Relaxed structures from a DFT study of these cases:
- bis(ethylcyclopentadienyl)ruthenium adsorbed on a full inhibitor layer of (dimethylamino)trimethylsilane (bound by SiMe3(NMe2) → SiC5H14N* + ½ H2; 2.0 per nm²) on bare Co(0001)
- the reaction Ru(EtCp)2 → C14H17Ru* + H* (by C-H scission; Ru(EtCp)2 = bis(ethylcyclopentadienyl)ruthenium) at a full inhibitor layer of (dimethylamino)trimethylsilane (bound by SiMe3(NMe2) → SiC5H14N* + ½ H2; 2.0 per nm²) on bare Co(0001)
- the reaction [C5H14NSi]* + Ru(EtCp)2 → EtCp* + [C5H14NSi]Ru(EtCp)* (Ru(EtCp)2 = bis(ethylcyclopentadienyl)ruthenium) at a full inhibitor layer of (dimethylamino)trimethylsilane (bound by SiMe3(NMe2) → SiC5H14N* + ½ H2; 2.0 per nm²) on bare Co(0001)
- bis(ethylcyclopentadienyl)ruthenium adsorbed on a full inhibitor layer of (dimethylamino)trimethylsilane (bound by SiMe3(NMe2) → SiC5H14N* + ½ H2; 2.0 per nm²), less one molecule per cell, on bare Co(0001)
- the reaction Ru(EtCp)2 → Ru(EtCp)* + EtCp* (Ru(EtCp)2 = bis(ethylcyclopentadienyl)ruthenium) at a full inhibitor layer of (dimethylamino)trimethylsilane (bound by SiMe3(NMe2) → SiC5H14N* + ½ H2; 2.0 per nm²), less one molecule per cell, on bare Co(0001)
- the reaction Ru(EtCp)2 → C14H17Ru* + H* (by C-H scission; Ru(EtCp)2 = bis(ethylcyclopentadienyl)ruthenium) at a full inhibitor layer of (dimethylamino)trimethylsilane (bound by SiMe3(NMe2) → SiC5H14N* + ½ H2; 2.0 per nm²), less one molecule per cell, on bare Co(0001)
- the reaction [C5H14NSi]* + Ru(EtCp)2 → EtCp* + [C5H14NSi]Ru(EtCp)* (Ru(EtCp)2 = bis(ethylcyclopentadienyl)ruthenium) at a full inhibitor layer of (dimethylamino)trimethylsilane (bound by SiMe3(NMe2) → SiC5H14N* + ½ H2; 2.0 per nm²), less one molecule per cell, on bare Co(0001)

They can include metastable forms and reference structures, such as a clean host or a free molecule. Learned potentials proposed many of the starting structures, and made any amorphous part.

A slab (C10Co112H28N2Si2, net moment 200.3 μB), relaxed in r2SCAN+rVV10 with the first 56 atoms held:
154
Lattice="13.0347 0 0 -6.5174 11.2884 0 0 0 25" pbc="T T F"
Co 3.724 0.537 6
Co 10.242 0.537 6
Co -0.466 1.344 6
Co 6.052 1.344 6
Co 1.862 2.15 6
Co 8.38 2.15 6
Co 4.19 2.957 6
Co 10.707 2.957 6
Co 0 3.763 6
Co 6.517 3.763 6
Co 2.328 4.569 6
Co 8.845 4.569 6
Co -1.862 5.375 6
Co 4.655 5.375 6
Co 0.465 6.182 6
Co 6.983 6.182 6
Co -3.724 6.988 6
Co 2.793 6.988 6
Co -1.397 7.794 6
Co 5.121 7.794 6
Co 0.931 8.601 6
Co 7.448 8.601 6
Co -3.259 9.407 6
Co 3.259 9.407 6
Co -0.931 10.213 6
Co 5.586 10.213 6
Co -5.121 11.02 6
Co 1.397 11.02 6
Co 5.121 0.269 8.001
Co 11.638 0.269 8.001
Co 0.931 1.075 8.001
Co 7.448 1.075 8.001
Co 3.259 1.881 8.001
Co 9.776 1.881 8.001
Co -0.931 2.688 8.001
Co 5.586 2.688 8.001
Co 1.397 3.494 8.001
Co 7.914 3.494 8.001
Co 3.724 4.3 8.001
Co 10.242 4.3 8.001
Co -0.465 5.107 8.001
Co 6.052 5.107 8.001
Co 1.862 5.913 8.001
Co 8.38 5.913 8.001
Co -2.328 6.719 8.001
Co 4.19 6.719 8.001
Co 0 7.526 8.001
Co 6.517 7.526 8.001
Co -4.19 8.332 8.001
Co 2.328 8.332 8.001
Co -1.862 9.138 8.001
Co 4.655 9.138 8.001
Co 0.466 9.945 8.001
Co 6.983 9.945 8.001
Co -3.724 10.751 8.001
Co 2.793 10.751 8.001
Co 10.251 0.551 10.046
Co -0.456 1.349 10.044
Co 6.524 3.766 10.044
Co 2.333 4.576 10.048
Co 6.993 6.187 10.043
Co -3.71 6.995 10.047
Co -1.383 7.808 10.044
Co 7.459 8.606 10.043
Co 1.412 11.023 10.039
Co 3.746 0.548 10.113
Co 6.035 1.329 10.098
Co 1.877 2.155 10.06
Co 8.381 2.157 10.052
Co 4.187 2.963 10.063
Co 10.716 2.966 10.059
Co 0.008 3.768 10.06
Co 8.857 4.572 10.056
Co -1.853 5.381 10.058
Co 4.659 5.398 10.059
Co 0.469 6.189 10.053
Co 2.799 6.995 10.081
Co 5.124 7.813 10.107
Co 0.953 8.611 10.061
Co -3.248 9.429 10.065
Co 3.29 9.404 10.113
Co -0.931 10.248 10.098
Co 5.576 10.196 10.092
Co -5.104 11.027 10.051
Co 11.646 0.281 11.962
Co 0.903 1.088 11.956
Co 7.46 1.084 11.962
Co 3.246 1.904 12.036
Co 9.786 1.9 11.975
Co -0.93 2.702 11.986
Co 5.606 2.727 11.96
Co 1.398 3.5 11.974
Co 7.929 3.498 11.98
Co 3.728 4.319 11.965
Co 10.25 4.303 11.991
Co -0.468 5.11 11.987
Co 6.056 5.119 11.958
Co 1.839 5.886 11.965
Co 8.4 5.906 11.965
Co -2.323 6.711 11.97
Co 4.191 6.734 12.04
Co 0.014 7.527 11.969
Co 6.575 7.516 11.962
Co -4.172 8.344 11.952
Co 2.339 8.328 12.044
Co -1.841 9.11 11.97
Co 0.481 9.946 11.969
Co 7 9.954 11.96
Co -3.725 10.762 12.034
Co 2.79 10.797 11.953
Co 5.145 0.264 12.26
Co 4.694 9.144 12.254
C 3.556 0.653 13.755
C 3.635 8.052 13.773
H 3.105 1.608 14.097
H 5.281 2.554 14.138
H 3.969 7.054 14.116
H 2.583 8.167 14.11
H 2.878 10.499 14.138
H -3.65 11.144 14.09
H 7.299 7.239 14.229
N 4.901 0.477 14.329
H -1.936 8.37 14.265
N 4.482 9.123 14.319
H -5.769 10.406 14.702
H 0.732 9.629 14.772
C 3.709 10.273 14.821
C 5.447 1.74 14.859
H 6.005 6.26 14.932
H -3.427 9.036 14.937
H 4.346 11.156 14.874
H 6.521 1.65 15.018
C 6.648 7.126 15.107
C -2.361 8.9 15.127
Si 5.728 8.677 15.54
Si -1.438 10.453 15.551
C 0.374 10.082 15.703
C 6.882 10.128 15.691
H 4.948 2.032 15.792
H 3.269 10.061 15.803
H 0.973 10.973 15.897
H 7.304 6.885 15.951
H -2.259 8.225 15.985
H 6.404 11.009 16.123
H -5.302 9.865 16.327
H 0.551 9.371 16.515
H 3.38 0.24 17.017
H 3.979 7.688 17.006
C 4.826 8.364 17.153
C -2.138 11.108 17.162
H 5.004 0.587 17.621
H 4.453 9.276 17.622
H 5.505 7.884 17.862
H -2.231 10.287 17.878

A slab (C24Co112H46N2RuSi2, net moment 200.5 μB), relaxed in r2SCAN+rVV10 with the first 56 atoms held:
187
Lattice="13.0347 0 0 -6.5174 11.2884 0 0 0 27.5" pbc="T T F"
Co 3.724 0.537 6
Co 10.242 0.537 6
Co -0.466 1.344 6
Co 6.052 1.344 6
Co 1.862 2.15 6
Co 8.38 2.15 6
Co 4.19 2.957 6
Co 10.707 2.957 6
Co 0 3.763 6
Co 6.517 3.763 6
Co 2.328 4.569 6
Co 8.845 4.569 6
Co -1.862 5.375 6
Co 4.655 5.375 6
Co 0.465 6.182 6
Co 6.983 6.182 6
Co -3.724 6.988 6
Co 2.793 6.988 6
Co -1.397 7.794 6
Co 5.121 7.794 6
Co 0.931 8.601 6
Co 7.448 8.601 6
Co -3.259 9.407 6
Co 3.259 9.407 6
Co -0.931 10.213 6
Co 5.586 10.213 6
Co -5.121 11.02 6
Co 1.397 11.02 6
Co 5.121 0.269 8.001
Co 11.638 0.269 8.001
Co 0.931 1.075 8.001
Co 7.448 1.075 8.001
Co 3.259 1.881 8.001
Co 9.776 1.881 8.001
Co -0.931 2.688 8.001
Co 5.586 2.688 8.001
Co 1.397 3.494 8.001
Co 7.914 3.494 8.001
Co 3.724 4.3 8.001
Co 10.242 4.3 8.001
Co -0.465 5.107 8.001
Co 6.052 5.107 8.001
Co 1.862 5.913 8.001
Co 8.38 5.913 8.001
Co -2.328 6.719 8.001
Co 4.19 6.719 8.001
Co 0 7.526 8.001
Co 6.517 7.526 8.001
Co -4.19 8.332 8.001
Co 2.328 8.332 8.001
Co -1.862 9.138 8.001
Co 4.655 9.138 8.001
Co 0.466 9.945 8.001
Co 6.983 9.945 8.001
Co -3.724 10.751 8.001
Co 2.793 10.751 8.001
Co -0.465 1.351 10.04
Co 1.876 2.155 10.048
Co 4.181 2.964 10.045
Co 6.534 3.763 10.033
Co 4.66 5.396 10.046
Co 6.993 6.184 10.024
Co -3.707 7.005 10.025
Co -1.388 7.795 10.019
Co 0.959 8.609 10.041
Co 7.453 8.609 10.034
Co -5.111 11.021 10.045
Co 1.411 11.019 10.023
Co 3.74 0.54 10.101
Co 10.242 0.57 10.054
Co 6.026 1.327 10.078
Co 8.389 2.157 10.069
Co 10.707 2.965 10.139
Co -0.007 3.754 10.06
Co 2.323 4.597 10.07
Co 8.877 4.562 10.092
Co -1.87 5.347 10.093
Co 0.478 6.17 10.059
Co 2.788 6.982 10.099
Co 5.116 7.812 10.093
Co -3.251 9.431 10.053
Co 3.29 9.404 10.095
Co -0.928 10.245 10.087
Co 5.569 10.2 10.085
Co 0.907 1.066 11.937
Co 7.435 1.056 11.926
Co 5.602 2.722 11.936
Co 1.409 3.472 11.938
Co 3.749 4.321 11.945
Co 6.05 5.126 11.94
Co 8.39 5.955 11.917
Co 6.573 7.526 11.937
Co -0.019 7.571 11.92
Co -4.176 8.36 11.939
Co -1.851 9.118 11.943
Co 2.8 10.79 11.933
Co 11.643 0.293 11.953
Co 3.267 1.884 12.015
Co 7.912 3.509 12.007
Co -0.479 5.101 12.01
Co -2.32 6.714 11.951
Co 4.186 6.73 12.039
Co 0.485 9.951 11.959
Co 6.993 9.956 11.959
Co -3.728 10.757 12.035
Co 9.763 1.906 12.085
Co -0.918 2.677 12.057
Co 2.371 8.349 12.059
Co 1.814 5.832 12.165
Co 4.7 9.127 12.239
Co 5.138 0.248 12.253
Co 10.276 4.309 12.312
H 1.351 7.308 12.857
C 3.581 0.62 13.768
C 8.903 3.477 13.828
H 7.771 3.658 13.768
C 0.952 5.127 13.799
C 3.697 8.056 13.825
H 3.166 1.58 14.128
H 1.648 3 14.134
H 4.033 7.046 14.131
H -3.65 11.126 14.09
H 5.385 2.457 14.18
H 2.688 8.186 14.243
H -2.156 8.31 14.237
H 2.985 10.454 14.152
N 4.919 0.4 14.35
H 7.467 7.33 14.275
N 4.595 9.106 14.331
Ru -1.024 4.215 14.365
C 9.648 4.609 14.447
H 9.279 5.627 14.4
H 8.846 1.323 14.472
C 1.125 3.873 14.514
C 9.271 2.309 14.621
H -0.138 6.95 14.566
H 0.664 9.414 14.582
H 4.491 11.175 14.737
C 0.194 5.937 14.754
C 3.858 10.289 14.8
C 5.487 1.638 14.907
H 6.179 6.267 14.852
H -5.841 10.548 14.906
H -3.531 9.068 15.032
H 6.55 1.507 15.118
C 6.788 7.136 15.115
C -2.467 8.848 15.143
C 0.381 9.859 15.543
Si -1.415 10.335 15.517
C 10.298 4.105 15.627
Si 5.79 8.629 15.577
C 10.106 2.682 15.669
H 1.025 10.724 15.707
H 4.968 1.945 15.823
C 0.612 3.942 15.846
H 3.485 10.158 15.824
C 6.873 10.12 15.863
C 0.042 5.238 15.987
H 7.402 6.863 15.981
H -2.354 8.157 15.987
H 0.59 9.13 16.334
H -5.27 9.847 16.434
H 6.346 10.898 16.421
H 11.258 1.074 16.508
H 0.673 1.919 16.485
H -2.569 4.688 16.526
H 3 2.859 16.616
C 10.544 1.839 16.827
H 8.81 0.529 16.876
C 0.85 2.916 16.901
H -0.442 5.622 16.875
H 4.108 7.387 16.913
H 3.558 0.122 17.141
C 4.825 8.187 17.124
C -1.958 10.974 17.196
C 2.286 3.005 17.429
C 9.371 1.177 17.549
H 11.084 2.477 17.529
H 5.232 0.44 17.61
H 4.273 9.026 17.554
H 0.146 3.051 17.726
H 8.678 1.93 17.928
H 2.479 3.988 17.863
H 5.509 7.816 17.892
H -2.001 10.144 17.907
H 2.475 2.249 18.193
H 9.716 0.57 18.389

A slab (C24Co112H46N2RuSi2, net moment 201 μB), relaxed in r2SCAN+rVV10 with the first 56 atoms held:
187
Lattice="13.0347 0 0 -6.5174 11.2884 0 0 0 27.5" pbc="T T F"
Co 3.724 0.537 6
Co 10.242 0.537 6
Co -0.466 1.344 6
Co 6.052 1.344 6
Co 1.862 2.15 6
Co 8.38 2.15 6
Co 4.19 2.957 6
Co 10.707 2.957 6
Co 0 3.763 6
Co 6.517 3.763 6
Co 2.328 4.569 6
Co 8.845 4.569 6
Co -1.862 5.375 6
Co 4.655 5.375 6
Co 0.465 6.182 6
Co 6.983 6.182 6
Co -3.724 6.988 6
Co 2.793 6.988 6
Co -1.397 7.794 6
Co 5.121 7.794 6
Co 0.931 8.601 6
Co 7.448 8.601 6
Co -3.259 9.407 6
Co 3.259 9.407 6
Co -0.931 10.213 6
Co 5.586 10.213 6
Co -5.121 11.02 6
Co 1.397 11.02 6
Co 5.121 0.269 8.001
Co 11.638 0.269 8.001
Co 0.931 1.075 8.001
Co 7.448 1.075 8.001
Co 3.259 1.881 8.001
Co 9.776 1.881 8.001
Co -0.931 2.688 8.001
Co 5.586 2.688 8.001
Co 1.397 3.494 8.001
Co 7.914 3.494 8.001
Co 3.724 4.3 8.001
Co 10.242 4.3 8.001
Co -0.465 5.107 8.001
Co 6.052 5.107 8.001
Co 1.862 5.913 8.001
Co 8.38 5.913 8.001
Co -2.328 6.719 8.001
Co 4.19 6.719 8.001
Co 0 7.526 8.001
Co 6.517 7.526 8.001
Co -4.19 8.332 8.001
Co 2.328 8.332 8.001
Co -1.862 9.138 8.001
Co 4.655 9.138 8.001
Co 0.466 9.945 8.001
Co 6.983 9.945 8.001
Co -3.724 10.751 8.001
Co 2.793 10.751 8.001
Co 10.246 0.55 10.032
Co -0.463 1.352 10.039
Co 1.881 2.153 10.045
Co 4.189 2.964 10.05
Co 4.663 5.397 10.049
Co 6.992 6.187 10.028
Co -3.712 7.007 10.023
Co -1.39 7.795 10.03
Co 7.453 8.609 10.039
Co -5.108 11.021 10.045
Co 1.406 11.019 10.031
Co 3.742 0.542 10.105
Co 6.025 1.326 10.086
Co 8.37 2.169 10.054
Co 10.718 2.97 10.09
Co -0.003 3.761 10.064
Co 6.542 3.767 10.054
Co 2.333 4.594 10.057
Co 8.877 4.559 10.099
Co -1.862 5.365 10.086
Co 0.472 6.176 10.072
Co 2.786 6.98 10.094
Co 5.113 7.813 10.099
Co 0.955 8.608 10.052
Co -3.246 9.433 10.063
Co 3.287 9.397 10.1
Co -0.933 10.25 10.098
Co 5.573 10.191 10.083
Co 11.653 0.269 11.945
Co 0.902 1.072 11.932
Co 7.443 1.073 11.939
Co 9.779 1.867 11.943
Co 5.619 2.731 11.95
Co 1.431 3.471 11.926
Co 3.752 4.319 11.946
Co 8.383 5.957 11.921
Co 6.558 7.533 11.947
Co -4.175 8.364 11.941
Co 2.776 10.785 11.935
Co 3.268 1.895 12.024
Co -0.928 2.699 12.033
Co -0.469 5.103 12.025
Co 6.048 5.135 11.952
Co -2.334 6.709 11.953
Co 4.166 6.734 12.042
Co 0.01 7.559 11.962
Co 2.353 8.314 12.03
Co -1.853 9.116 11.979
Co 0.488 9.949 11.989
Co 6.992 9.954 11.964
Co -3.73 10.762 12.038
Co 7.942 3.518 12.068
Co 1.8 5.85 12.112
Co 5.131 0.274 12.249
Co 10.267 4.325 12.282
Co 4.678 9.142 12.261
H -0.426 8.887 12.97
C 0.666 5.299 13.743
C 3.544 0.672 13.774
C 9.107 3.891 13.841
C 3.549 7.994 13.802
H 7.983 3.634 13.88
H 3.129 1.631 14.143
H 1.317 3.144 14.088
H 3.912 7.008 14.147
H 2.786 10.468 14.117
H -3.702 11.183 14.078
H 10.021 1.834 14.193
H 5.379 2.458 14.187
H 2.511 8.083 14.175
H 7.224 7.344 14.264
N 4.384 9.091 14.342
N 4.869 0.414 14.378
H -2.258 8.329 14.362
C 9.997 2.883 14.485
C 0.876 4.058 14.485
H 9.104 6.089 14.453
Ru -1.3 4.492 14.591
C 9.493 5.096 14.636
H -0.226 7.205 14.561
C 0.08 6.184 14.745
C 3.578 10.215 14.839
H -5.968 10.518 14.831
C 5.496 1.636 14.908
H 6 6.277 14.962
H -3.68 9.12 15.027
H 0.637 9.68 14.987
H 4.213 11.093 14.964
H 6.565 1.474 15.055
C 6.598 7.173 15.15
C -2.627 8.9 15.219
Si 5.603 8.673 15.586
Si -1.621 10.414 15.628
H 5.034 1.961 15.85
C 10.377 3.299 15.794
H 3.083 9.971 15.788
C 6.703 10.164 15.803
C 0.547 4.206 15.856
C 10.049 4.694 15.884
C 0.159 9.962 15.93
C 0.033 5.529 16.008
H 7.271 6.958 15.989
H -2.577 8.247 16.099
H 6.185 10.992 16.292
H 3.027 3.25 16.437
H -5.466 9.907 16.42
H 0.724 10.788 16.366
H 9.037 1.059 16.587
H 11.482 1.653 16.559
H 0.743 2.213 16.57
H 0.229 9.113 16.615
H -2.878 5.312 16.766
H 3.152 0.305 16.946
C 10.733 2.371 16.907
C 0.912 3.234 16.926
H -0.319 5.959 16.937
H 3.878 7.576 16.998
C 4.677 8.302 17.176
C -2.4 11.134 17.179
C 2.387 3.405 17.308
C 9.494 1.622 17.404
H 4.23 9.188 17.63
H 4.737 0.598 17.671
H 11.187 2.927 17.731
H 2.576 4.413 17.682
H 8.745 2.319 17.785
H 0.285 3.377 17.809
H 5.359 7.864 17.909
H -2.586 10.335 17.902
H 2.678 2.69 18.08
H 9.747 0.92 18.202

A slab (C10Co112H28N2Si2, net moment 200.3 μB), relaxed in r2SCAN+rVV10 with the first 56 atoms held:
154
Lattice="13.0347 0 0 -6.5174 11.2884 0 0 0 25" pbc="T T F"
Co 3.724 0.537 6
Co 10.242 0.537 6
Co -0.466 1.344 6
Co 6.052 1.344 6
Co 1.862 2.15 6
Co 8.38 2.15 6
Co 4.19 2.957 6
Co 10.707 2.957 6
Co 0 3.763 6
Co 6.517 3.763 6
Co 2.328 4.569 6
Co 8.845 4.569 6
Co -1.862 5.375 6
Co 4.655 5.375 6
Co 0.465 6.182 6
Co 6.983 6.182 6
Co -3.724 6.988 6
Co 2.793 6.988 6
Co -1.397 7.794 6
Co 5.121 7.794 6
Co 0.931 8.601 6
Co 7.448 8.601 6
Co -3.259 9.407 6
Co 3.259 9.407 6
Co -0.931 10.213 6
Co 5.586 10.213 6
Co -5.121 11.02 6
Co 1.397 11.02 6
Co 5.121 0.269 8.001
Co 11.638 0.269 8.001
Co 0.931 1.075 8.001
Co 7.448 1.075 8.001
Co 3.259 1.881 8.001
Co 9.776 1.881 8.001
Co -0.931 2.688 8.001
Co 5.586 2.688 8.001
Co 1.397 3.494 8.001
Co 7.914 3.494 8.001
Co 3.724 4.3 8.001
Co 10.242 4.3 8.001
Co -0.465 5.107 8.001
Co 6.052 5.107 8.001
Co 1.862 5.913 8.001
Co 8.38 5.913 8.001
Co -2.328 6.719 8.001
Co 4.19 6.719 8.001
Co 0 7.526 8.001
Co 6.517 7.526 8.001
Co -4.19 8.332 8.001
Co 2.328 8.332 8.001
Co -1.862 9.138 8.001
Co 4.655 9.138 8.001
Co 0.466 9.945 8.001
Co 6.983 9.945 8.001
Co -3.724 10.751 8.001
Co 2.793 10.751 8.001
Co 10.25 0.551 10.047
Co -0.457 1.349 10.044
Co 6.523 3.766 10.044
Co 2.333 4.576 10.049
Co 6.992 6.186 10.043
Co -3.711 6.995 10.048
Co -1.383 7.808 10.043
Co 7.458 8.606 10.043
Co 1.412 11.022 10.039
Co 3.745 0.547 10.113
Co 6.035 1.329 10.096
Co 1.877 2.155 10.06
Co 8.381 2.157 10.052
Co 4.186 2.963 10.063
Co 10.716 2.966 10.059
Co 0.008 3.768 10.06
Co 8.856 4.572 10.056
Co -1.854 5.38 10.058
Co 4.659 5.398 10.059
Co 0.468 6.188 10.052
Co 2.799 6.995 10.081
Co 5.123 7.813 10.107
Co 0.954 8.611 10.062
Co -3.249 9.429 10.065
Co 3.289 9.403 10.114
Co -0.931 10.247 10.098
Co 5.576 10.196 10.091
Co -5.105 11.027 10.05
Co 11.644 0.282 11.961
Co 0.903 1.088 11.955
Co 7.459 1.084 11.962
Co 3.248 1.904 12.037
Co 9.785 1.9 11.975
Co -0.93 2.702 11.987
Co 5.605 2.725 11.96
Co 1.398 3.499 11.975
Co 7.927 3.498 11.981
Co 3.728 4.319 11.965
Co 10.248 4.303 11.991
Co -0.468 5.11 11.986
Co 6.056 5.118 11.96
Co 1.838 5.885 11.964
Co 8.399 5.906 11.964
Co -2.324 6.711 11.969
Co 4.19 6.734 12.042
Co 0.014 7.527 11.968
Co 6.574 7.515 11.962
Co -4.173 8.344 11.952
Co 2.338 8.326 12.046
Co -1.842 9.11 11.968
Co 0.48 9.947 11.971
Co 6.999 9.953 11.96
Co -3.726 10.762 12.034
Co 2.788 10.797 11.954
Co 5.145 0.262 12.257
Co 4.694 9.147 12.252
C 3.551 0.654 13.756
C 3.634 8.049 13.773
H 3.109 1.609 14.107
H 5.294 2.533 14.15
H 3.975 7.054 14.119
H 2.583 8.158 14.114
H 2.873 10.504 14.126
H -3.663 11.149 14.089
H 7.313 7.255 14.227
N 4.896 0.457 14.322
H -1.898 8.336 14.263
N 4.475 9.127 14.317
H -5.782 10.438 14.678
H -3.428 9.008 14.837
H 0.735 9.694 14.783
C 3.692 10.268 14.822
C 5.463 1.709 14.859
H 6.017 6.275 14.925
H 4.326 11.151 14.899
H 6.538 1.605 14.997
C 6.658 7.143 15.101
C -2.375 8.875 15.093
Si 5.734 8.692 15.531
Si -1.469 10.431 15.547
C 0.34 10.061 15.737
C 6.883 10.149 15.669
H 4.983 1.995 15.803
H 3.234 10.041 15.791
H 7.31 6.904 15.948
H -2.325 8.209 15.963
H 0.927 10.929 16.039
H 6.408 11.025 16.115
H -5.291 9.884 16.289
H 0.486 9.276 16.484
H 3.318 0.231 16.967
H 4.032 7.664 17.025
C -2.212 11.081 17.141
C 4.846 8.384 17.152
H 4.926 0.547 17.629
H 4.429 9.289 17.596
H -2.34 10.256 17.846
H 5.546 7.957 17.873
